Relaxed surfaces of MoGeSb (P4/nmm)

Miller indices refer to the conventional cell with roughly a = 3.6 Å, c = 8.0 Å. A slab's termination, or an adsorbate's site, needn't be the most stable one. Unless it was free, the lattice is the bulk crystal's, which may come from another functional.

A (001) slab (4 Ge, 4 Mo and 4 Sb atoms), relaxed in PBEsol:
12
Lattice="3.7014 0 0 0 3.7014 0 0 0 28.4013" pbc="T T F"
Sb 2.776 2.776 7.151
Mo 0.925 0.925 8.411
Ge 2.776 0.925 10.237
Ge 0.925 2.776 10.237
Mo 2.776 2.776 12.176
Sb 0.925 0.925 13.263
Sb 2.776 2.776 15.139
Mo 0.925 0.925 16.225
Ge 2.776 0.925 18.164
Ge 0.925 2.776 18.164
Mo 2.776 2.776 19.99
Sb 0.925 0.925 21.251

A (111) slab (10 Ge, 10 Mo and 10 Sb atoms), relaxed in PBEsol:
30
Lattice="5.2345 0 0 2.6173 8.2796 0 0 0 25.7987" pbc="T T F"
Sb 2.617 2.267 7.572
Mo 5.235 1.254 7.706
Ge 3.94 7.339 7.796
Ge 6.529 7.339 7.796
Sb 5.235 4.13 8.112
Mo 2.617 5.097 8.727
Mo 2.617 0.502 9.917
Sb 5.235 1.595 10.224
Ge 3.923 6.585 10.37
Ge 6.546 6.585 10.37
Sb 2.617 3.286 10.691
Mo 5.235 4.352 11.094
Mo 2.617 8.014 12.305
Sb 2.617 0.777 12.61
Ge 3.931 5.798 12.899
Ge 6.538 5.798 12.899
Sb 5.235 2.539 13.189
Mo 2.617 3.581 13.494
Mo 5.235 7.244 14.705
Sb 5.235 0.03 15.107
Ge 3.923 5.01 15.429
Ge 6.546 5.01 15.429
Sb 2.617 1.721 15.575
Mo 5.235 2.814 15.882
Mo 2.617 6.498 17.072
Sb 5.235 7.465 17.686
Ge 3.94 4.256 18.002
Ge 6.529 4.256 18.002
Mo 2.617 2.062 18.092
Sb 5.235 1.048 18.227

A (101) slab (10 Ge, 10 Mo and 10 Sb atoms), relaxed in PBEsol:
30
Lattice="3.7014 0 0 0 8.6834 0 0 0 30.4523" pbc="T T F"
Sb 2.776 1.315 7.386
Ge 2.776 6.583 7.571
Mo 2.776 4.019 8.784
Mo 0.925 8.289 8.757
Ge 0.925 5.766 9.221
Sb 0.925 2.268 9.711
Sb 2.776 8.551 10.739
Ge 2.776 5.102 11.021
Mo 2.776 2.552 11.946
Mo 0.925 6.806 11.96
Ge 0.925 4.291 12.686
Sb 0.925 0.824 13.134
Sb 2.776 7.049 14.021
Ge 2.776 3.544 14.38
Mo 0.925 5.278 15.182
Mo 2.776 1.045 15.27
Ge 0.925 2.779 16.073
Sb 0.925 7.957 16.431
Sb 2.776 5.499 17.318
Ge 2.776 2.031 17.766
Mo 0.925 3.771 18.507
Mo 2.776 8.201 18.492
Ge 0.925 1.221 19.431
Sb 0.925 6.455 19.714
Sb 2.776 4.055 20.741
Ge 2.776 0.557 21.231
Mo 0.925 2.304 21.668
Mo 2.776 6.717 21.695
Ge 0.925 8.424 22.881
Sb 0.925 5.008 23.066

A (110) slab (10 Ge, 10 Mo and 10 Sb atoms), relaxed in PBEsol with the first 8 atoms held:
30
Lattice="5.2345 0 0 0 7.855 0 0 0 27.6663" pbc="T T F"
Ge 1.309 0 12.525
Ge 3.926 0 12.525
Mo 2.617 1.893 13.833
Sb 0 2.983 13.833
Sb 2.617 4.872 13.833
Mo 0 5.962 13.833
Ge 1.309 0 15.142
Ge 3.926 0 15.142
Ge 1.309 0 7.546
Sb 5.172 2.94 8.475
Sb 2.68 4.915 8.475
Mo 2.528 1.955 8.888
Mo 0.089 5.9 8.888
Ge 3.926 0 9.63
Ge 1.309 0 10.028
Mo 5.219 1.924 11.311
Sb 2.611 3.059 11.259
Sb 0.006 4.796 11.259
Mo 2.633 5.931 11.311
Mo 5.219 1.924 16.356
Sb 2.611 3.059 16.408
Sb 0.006 4.796 16.408
Mo 2.633 5.931 16.356
Ge 1.309 0 17.638
Ge 3.926 0 18.036
Mo 2.528 1.955 18.779
Mo 0.089 5.9 18.779
Sb 5.172 2.94 19.191
Sb 2.68 4.915 19.191
Ge 1.309 0 20.12
